Relaxed structures: P-6m2 GaSe(0001) on P42/mnm CoF2(100)

5 cells of GaSe(0001) on 4 of CoF2(100), with [10-10] along [001]; the film is strained by −1.5% and −2.4% in the plane and +1.3% along its normal. The learned potential PET-MAD placed the film on the substrate, for up to three pairs of terminations. DFT then relaxed up to 6 Å on each side of the interface, with the rest of the substrate held and the rest of the film rigid, and the same atoms of each slab alone.

The interface (32 Co, 64 F, 40 Ga and 40 Se atoms), relaxed in r2SCAN+rVV10:
176
Lattice="-6.3578 0 0 -3.1789 -9.2633 0 0 0 64" pbc="T T F"
F -6.36 -7.568 6.97
F -3.182 -7.568 6.97
F -6.36 -2.936 6.97
F -3.182 -2.936 6.97
Co -7.949 -6.991 7.925
Co -4.77 -6.991 7.925
Co -4.77 -2.359 7.925
Co -1.591 -2.359 7.925
F -6.358 -5.931 8.802
F -3.179 -5.931 8.802
F -6.358 -1.3 8.802
F -3.179 -1.3 8.802
F -7.948 -8.301 9.422
F -4.769 -8.301 9.422
F -4.769 -3.67 9.422
F -1.59 -3.67 9.422
Co -6.358 -9.261 10.302
Co -3.18 -9.261 10.302
Co -6.358 -4.629 10.302
Co -3.179 -4.629 10.302
F -7.948 -5.559 11.201
F -4.77 -5.559 11.201
F -4.77 -0.928 11.201
F -1.591 -0.928 11.201
F -6.358 -7.87 11.738
F -3.179 -7.87 11.738
F -6.358 -3.239 11.738
F -3.179 -3.239 11.738
Co -7.947 -6.947 12.643
Co -4.768 -6.947 12.643
Co -4.768 -2.316 12.643
Co -1.589 -2.316 12.643
F -6.358 -6.037 13.553
F -3.179 -6.037 13.553
F -6.358 -1.405 13.553
F -3.179 -1.405 13.553
F -7.947 -8.353 14.049
F -4.768 -8.353 14.049
F -4.768 -3.721 14.049
F -1.589 -3.721 14.049
Co -6.358 -4.632 14.959
Co -3.179 -4.632 14.959
Co -3.179 0 14.959
Co 0 0 14.959
F -7.947 -5.542 15.869
F -4.768 -5.542 15.869
F -4.768 -0.91 15.869
F -1.589 -0.91 15.869
F -6.358 -7.858 16.365
F -3.179 -7.858 16.365
F -6.358 -3.226 16.365
F -3.179 -3.226 16.365
Co -7.947 -6.947 17.275
Co -4.768 -6.947 17.275
Co -4.768 -2.316 17.275
Co -1.589 -2.316 17.275
F -6.358 -6.037 18.185
F -3.179 -6.037 18.185
F -6.358 -1.405 18.185
F -3.179 -1.405 18.185
F -7.947 -8.353 18.68
F -4.768 -8.353 18.68
F -4.768 -3.721 18.68
F -1.589 -3.721 18.68
Co -6.358 -4.632 19.591
Co -3.179 -4.632 19.591
Co -3.179 0 19.591
Co 0 0 19.591
F -7.948 -5.551 20.495
F -4.768 -5.551 20.496
F -4.768 -0.92 20.495
F -1.59 -0.918 20.497
F -6.36 -7.869 21.036
F -3.181 -7.879 21.043
F -6.361 -3.242 21.039
F -3.184 -3.244 21.042
Co -7.951 -6.936 21.936
Co -4.77 -6.936 21.936
Co -4.773 -2.304 21.935
Co -1.593 -2.306 21.934
F -6.361 -5.982 22.809
F -3.182 -5.976 22.815
F -3.182 -1.353 22.817
F -6.364 -1.346 22.803
F -7.942 -8.245 23.444
F -4.78 -8.249 23.438
F -4.777 -3.612 23.442
F -1.585 -3.613 23.444
Co -6.361 -4.671 24.311
Co -3.184 -4.648 24.315
Co -6.363 -0.019 24.296
Co -3.184 -0.039 24.322
F -7.958 -5.315 25.237
F -4.766 -5.314 25.243
F -4.788 -0.688 25.232
F -1.58 -0.679 25.238
Se -3.197 -7.473 27.809
Se -3.198 -3.754 27.823
Se -6.369 -1.924 27.832
Se -6.367 -5.62 27.881
Se -3.193 -0.042 27.871
Ga -5.302 -7.467 29.047
Ga -2.148 -5.617 29.013
Ga -5.315 -3.757 29.038
Ga -2.13 -1.913 29.022
Ga -5.33 -0.057 29.019
Ga -5.313 -7.468 31.468
Ga -2.148 -5.617 31.452
Ga -5.315 -3.761 31.463
Ga -2.14 -1.912 31.456
Ga -5.324 -0.057 31.454
Se -3.194 -7.469 32.648
Se -6.373 -5.616 32.648
Se -3.194 -3.763 32.648
Se -6.373 -1.911 32.648
Se -3.194 -0.058 32.648
Se -7.426 -7.469 35.96
Se -4.247 -5.616 35.96
Se -7.426 -3.763 35.96
Se -4.247 -1.911 35.96
Se -1.068 -0.058 35.96
Ga -3.194 -7.469 37.149
Ga -6.373 -5.616 37.149
Ga -3.194 -3.764 37.149
Ga -6.373 -1.911 37.149
Ga -3.194 -0.058 37.149
Ga -3.198 -7.469 39.579
Ga -6.377 -5.617 39.579
Ga -3.198 -3.764 39.579
Ga -6.377 -1.911 39.579
Ga -3.198 -0.059 39.579
Se -7.431 -7.468 40.77
Se -4.252 -5.616 40.77
Se -7.431 -3.763 40.77
Se -4.252 -1.911 40.77
Se -1.073 -0.058 40.77
Se -3.191 -7.468 44.082
Se -6.369 -5.615 44.082
Se -3.191 -3.763 44.082
Se -6.369 -1.91 44.082
Se -3.191 -0.057 44.082
Ga -5.316 -7.468 45.27
Ga -2.137 -5.616 45.27
Ga -5.316 -3.763 45.27
Ga -2.137 -1.91 45.27
Ga -5.316 -0.058 45.27
Ga -5.319 -7.47 47.699
Ga -2.14 -5.617 47.699
Ga -5.319 -3.764 47.699
Ga -2.14 -1.911 47.699
Ga -5.319 -0.059 47.699
Se -3.194 -7.469 48.887
Se -6.373 -5.616 48.887
Se -3.194 -3.763 48.887
Se -6.373 -1.911 48.887
Se -3.194 -0.058 48.887
Se -7.426 -7.469 52.199
Se -4.247 -5.616 52.199
Se -7.426 -3.763 52.199
Se -4.247 -1.911 52.199
Se -1.068 -0.058 52.199
Ga -3.193 -7.469 53.388
Ga -6.372 -5.617 53.388
Ga -3.193 -3.764 53.388
Ga -6.372 -1.911 53.388
Ga -3.193 -0.059 53.388
Ga -3.201 -7.47 55.822
Ga -6.38 -5.617 55.822
Ga -3.201 -3.765 55.822
Ga -6.38 -1.912 55.822
Ga -3.201 -0.059 55.822
Se -7.432 -7.469 57.013
Se -4.253 -5.616 57.013
Se -7.432 -3.763 57.013
Se -4.253 -1.911 57.013
Se -1.075 -0.058 57.013

The strained slab of P-6m2 GaSe(0001) alone (40 Ga and 40 Se atoms), relaxed in r2SCAN+rVV10:
80
Lattice="-6.3578 0 0 -3.1789 -9.2633 0 0 0 43.2" pbc="T T F"
Se -3.199 -7.47 7.01
Se -6.378 -5.618 7.012
Se -3.2 -3.764 7.011
Se -6.378 -1.911 7.011
Se -3.199 -0.059 7.009
Ga -5.325 -7.472 8.201
Ga -2.147 -5.618 8.201
Ga -5.326 -3.765 8.202
Ga -2.147 -1.912 8.201
Ga -5.324 -0.06 8.201
Ga -5.319 -7.471 10.636
Ga -2.14 -5.618 10.636
Ga -5.319 -3.765 10.636
Ga -2.14 -1.913 10.636
Ga -5.318 -0.06 10.636
Se -3.193 -7.47 11.826
Se -6.372 -5.617 11.826
Se -3.193 -3.764 11.826
Se -6.372 -1.912 11.826
Se -3.193 -0.059 11.826
Se -7.425 -7.47 15.138
Se -4.246 -5.617 15.138
Se -7.425 -3.764 15.138
Se -4.246 -1.912 15.138
Se -1.067 -0.059 15.138
Ga -3.193 -7.47 16.328
Ga -6.372 -5.617 16.328
Ga -3.193 -3.765 16.328
Ga -6.372 -1.912 16.328
Ga -3.193 -0.059 16.328
Ga -3.198 -7.47 18.757
Ga -6.376 -5.617 18.757
Ga -3.198 -3.765 18.757
Ga -6.376 -1.912 18.757
Ga -3.198 -0.06 18.757
Se -7.43 -7.47 19.948
Se -4.252 -5.617 19.948
Se -7.43 -3.764 19.948
Se -4.252 -1.911 19.948
Se -1.073 -0.059 19.948
Se -3.19 -7.469 23.26
Se -6.369 -5.616 23.26
Se -3.19 -3.764 23.26
Se -6.369 -1.911 23.26
Se -3.19 -0.058 23.26
Ga -5.316 -7.469 24.448
Ga -2.137 -5.617 24.448
Ga -5.316 -3.764 24.448
Ga -2.137 -1.911 24.448
Ga -5.316 -0.059 24.448
Ga -5.318 -7.471 26.878
Ga -2.139 -5.618 26.878
Ga -5.318 -3.765 26.878
Ga -2.139 -1.912 26.878
Ga -5.318 -0.06 26.878
Se -3.193 -7.47 28.065
Se -6.372 -5.617 28.065
Se -3.193 -3.764 28.065
Se -6.372 -1.912 28.065
Se -3.193 -0.059 28.065
Se -7.425 -7.47 31.378
Se -4.246 -5.617 31.378
Se -7.425 -3.764 31.378
Se -4.246 -1.912 31.378
Se -1.067 -0.059 31.378
Ga -3.192 -7.47 32.566
Ga -6.371 -5.618 32.566
Ga -3.192 -3.765 32.566
Ga -6.371 -1.912 32.566
Ga -3.192 -0.06 32.566
Ga -3.2 -7.471 35.001
Ga -6.379 -5.618 35.001
Ga -3.2 -3.766 35.001
Ga -6.379 -1.913 35.001
Ga -3.2 -0.06 35.001
Se -7.432 -7.47 36.191
Se -4.253 -5.617 36.191
Se -7.432 -3.764 36.191
Se -4.253 -1.912 36.191
Se -1.074 -0.059 36.191

The interface (32 Co, 64 F, 40 Ga and 40 Se atoms), relaxed in r2SCAN+rVV10:
176
Lattice="-6.3578 0 0 -3.1789 -9.2633 0 0 0 64" pbc="T T F"
F -6.36 -7.568 6.971
F -3.182 -7.568 6.971
F -6.36 -2.936 6.971
F -3.182 -2.936 6.971
Co -7.949 -6.991 7.926
Co -4.77 -6.991 7.926
Co -4.77 -2.359 7.926
Co -1.591 -2.359 7.926
F -6.358 -5.931 8.803
F -3.179 -5.931 8.803
F -6.358 -1.3 8.803
F -3.179 -1.3 8.803
F -7.948 -8.301 9.423
F -4.769 -8.301 9.423
F -4.769 -3.67 9.423
F -1.59 -3.67 9.423
Co -6.358 -9.261 10.303
Co -3.18 -9.261 10.303
Co -6.358 -4.629 10.303
Co -3.179 -4.629 10.303
F -7.948 -5.559 11.202
F -4.77 -5.559 11.202
F -4.77 -0.928 11.202
F -1.591 -0.928 11.202
F -6.358 -7.87 11.739
F -3.179 -7.87 11.739
F -6.358 -3.239 11.739
F -3.179 -3.239 11.739
Co -7.947 -6.947 12.644
Co -4.768 -6.947 12.644
Co -4.768 -2.316 12.644
Co -1.589 -2.316 12.644
F -6.358 -6.037 13.554
F -3.179 -6.037 13.554
F -6.358 -1.405 13.554
F -3.179 -1.405 13.554
F -7.947 -8.353 14.05
F -4.768 -8.353 14.05
F -4.768 -3.721 14.05
F -1.589 -3.721 14.05
Co -6.358 -4.632 14.96
Co -3.179 -4.632 14.96
Co -3.179 0 14.96
Co 0 0 14.96
F -7.947 -5.542 15.87
F -4.768 -5.542 15.87
F -4.768 -0.91 15.87
F -1.589 -0.91 15.87
F -6.358 -7.858 16.366
F -3.179 -7.858 16.366
F -6.358 -3.226 16.366
F -3.179 -3.226 16.366
Co -7.947 -6.947 17.276
Co -4.768 -6.947 17.276
Co -4.768 -2.316 17.276
Co -1.589 -2.316 17.276
F -6.358 -6.037 18.186
F -3.179 -6.037 18.186
F -6.358 -1.405 18.186
F -3.179 -1.405 18.186
F -7.947 -8.353 18.681
F -4.768 -8.353 18.681
F -4.768 -3.721 18.681
F -1.589 -3.721 18.681
Co -6.358 -4.632 19.592
Co -3.179 -4.632 19.592
Co -3.179 0 19.592
Co 0 0 19.592
F -7.948 -5.552 20.496
F -4.768 -5.552 20.496
F -4.768 -0.918 20.495
F -1.591 -0.917 20.496
F -6.359 -7.869 21.035
F -3.18 -7.879 21.046
F -6.357 -3.236 21.035
F -3.178 -3.245 21.044
Co -7.949 -6.936 21.937
Co -4.769 -6.936 21.938
Co -4.767 -2.302 21.935
Co -1.589 -2.303 21.935
F -6.36 -5.979 22.808
F -3.179 -5.976 22.812
F -6.357 -1.343 22.802
F -3.178 -1.347 22.816
F -7.942 -8.242 23.449
F -4.775 -8.242 23.448
F -4.778 -3.606 23.446
F -1.582 -3.611 23.442
Co -6.356 -4.672 24.311
Co -3.179 -4.646 24.311
Co -6.358 -0.023 24.301
Co -3.178 -0.038 24.327
F -7.954 -5.316 25.233
F -4.76 -5.32 25.236
F -4.781 -0.691 25.235
F -1.575 -0.687 25.241
Se -3.185 -7.413 27.808
Se -3.184 -3.689 27.818
Se -6.357 -1.862 27.829
Se -6.36 -9.237 27.866
Se -6.356 -5.552 27.881
Ga -8.496 -9.26 29.018
Ga -5.289 -7.4 29.045
Ga -2.138 -5.553 29.012
Ga -5.3 -3.691 29.037
Ga -2.118 -1.846 29.018
Ga -8.49 -9.256 31.453
Ga -5.3 -7.404 31.466
Ga -2.135 -5.552 31.45
Ga -5.302 -3.697 31.462
Ga -2.128 -1.847 31.453
Se -6.36 -9.257 32.646
Se -3.181 -7.404 32.646
Se -6.36 -5.551 32.646
Se -3.181 -3.699 32.646
Se -6.36 -1.846 32.646
Se -8.477 -9.256 35.958
Se -5.299 -7.404 35.958
Se -2.12 -5.551 35.958
Se -5.299 -3.698 35.958
Se -2.12 -1.846 35.958
Ga -4.245 -9.257 37.146
Ga -7.424 -7.404 37.146
Ga -4.245 -5.551 37.146
Ga -7.424 -3.699 37.146
Ga -4.245 -1.846 37.146
Ga -4.248 -9.258 39.575
Ga -7.427 -7.405 39.575
Ga -4.248 -5.552 39.575
Ga -7.427 -3.7 39.575
Ga -4.248 -1.847 39.575
Se -8.481 -9.257 40.763
Se -5.302 -7.404 40.763
Se -2.123 -5.551 40.763
Se -5.302 -3.699 40.763
Se -2.123 -1.846 40.763
Se -6.355 -9.257 44.075
Se -3.176 -7.404 44.075
Se -6.355 -5.552 44.075
Se -3.176 -3.699 44.075
Se -6.355 -1.846 44.075
Ga -8.481 -9.257 45.265
Ga -5.302 -7.404 45.265
Ga -2.123 -5.552 45.265
Ga -5.302 -3.699 45.265
Ga -2.123 -1.847 45.265
Ga -8.485 -9.258 47.695
Ga -5.306 -7.405 47.695
Ga -2.127 -5.552 47.695
Ga -5.306 -3.7 47.695
Ga -2.127 -1.847 47.695
Se -6.36 -9.257 48.885
Se -3.181 -7.404 48.885
Se -6.36 -5.551 48.885
Se -3.181 -3.699 48.885
Se -6.36 -1.846 48.885
Se -8.477 -9.256 52.197
Se -5.299 -7.404 52.197
Se -2.12 -5.551 52.197
Se -5.299 -3.698 52.197
Se -2.12 -1.846 52.197
Ga -4.245 -9.257 53.387
Ga -7.424 -7.404 53.387
Ga -4.245 -5.551 53.387
Ga -7.424 -3.699 53.387
Ga -4.245 -1.846 53.387
Ga -4.253 -9.258 55.822
Ga -7.432 -7.405 55.822
Ga -4.253 -5.552 55.822
Ga -7.432 -3.7 55.822
Ga -4.253 -1.847 55.822
Se -8.485 -9.256 57.013
Se -5.306 -7.404 57.013
Se -2.127 -5.551 57.013
Se -5.306 -3.698 57.013
Se -2.127 -1.846 57.013

The strained slab of P-6m2 GaSe(0001) alone (40 Ga and 40 Se atoms), relaxed in r2SCAN+rVV10:
80
Lattice="-6.3578 0 0 -3.1789 -9.2633 0 0 0 43.2" pbc="T T F"
Se -6.366 -9.257 7.009
Se -3.185 -7.404 7.01
Se -6.364 -5.552 7.009
Se -3.186 -3.7 7.009
Se -6.366 -1.847 7.011
Ga -8.492 -9.258 8.201
Ga -5.312 -7.406 8.2
Ga -2.133 -5.552 8.2
Ga -5.312 -3.701 8.201
Ga -2.135 -1.847 8.2
Ga -8.484 -9.258 10.635
Ga -5.305 -7.405 10.635
Ga -2.126 -5.553 10.635
Ga -5.305 -3.7 10.635
Ga -2.126 -1.847 10.635
Se -6.359 -9.257 11.824
Se -3.18 -7.405 11.824
Se -6.359 -5.552 11.824
Se -3.18 -3.699 11.824
Se -6.359 -1.847 11.824
Se -8.476 -9.257 15.136
Se -5.297 -7.404 15.136
Se -2.118 -5.551 15.136
Se -5.297 -3.699 15.136
Se -2.118 -1.846 15.136
Ga -4.244 -9.257 16.324
Ga -7.423 -7.404 16.324
Ga -4.244 -5.552 16.324
Ga -7.423 -3.699 16.324
Ga -4.244 -1.846 16.324
Ga -4.246 -9.258 18.753
Ga -7.425 -7.406 18.753
Ga -4.246 -5.553 18.753
Ga -7.425 -3.7 18.753
Ga -4.246 -1.848 18.753
Se -8.479 -9.257 19.941
Se -5.3 -7.405 19.941
Se -2.122 -5.552 19.941
Se -5.3 -3.699 19.941
Se -2.122 -1.847 19.941
Se -6.354 -9.258 23.253
Se -3.175 -7.405 23.253
Se -6.354 -5.552 23.253
Se -3.175 -3.7 23.253
Se -6.353 -1.847 23.253
Ga -8.479 -9.258 24.443
Ga -5.3 -7.405 24.443
Ga -2.122 -5.552 24.443
Ga -5.3 -3.7 24.443
Ga -2.122 -1.847 24.443
Ga -8.484 -9.258 26.872
Ga -5.305 -7.405 26.872
Ga -2.126 -5.553 26.872
Ga -5.305 -3.7 26.872
Ga -2.126 -1.847 26.872
Se -6.359 -9.257 28.063
Se -3.18 -7.405 28.063
Se -6.359 -5.552 28.063
Se -3.18 -3.699 28.063
Se -6.359 -1.847 28.063
Se -8.476 -9.257 31.375
Se -5.297 -7.404 31.375
Se -2.118 -5.551 31.375
Se -5.297 -3.699 31.375
Se -2.118 -1.846 31.375
Ga -4.243 -9.257 32.565
Ga -7.422 -7.405 32.565
Ga -4.243 -5.552 32.565
Ga -7.422 -3.699 32.565
Ga -4.243 -1.847 32.565
Ga -4.251 -9.258 35
Ga -7.43 -7.405 35
Ga -4.251 -5.553 35
Ga -7.43 -3.7 35
Ga -4.251 -1.847 35
Se -8.483 -9.257 36.191
Se -5.304 -7.404 36.191
Se -2.125 -5.551 36.191
Se -5.304 -3.699 36.191
Se -2.125 -1.846 36.191
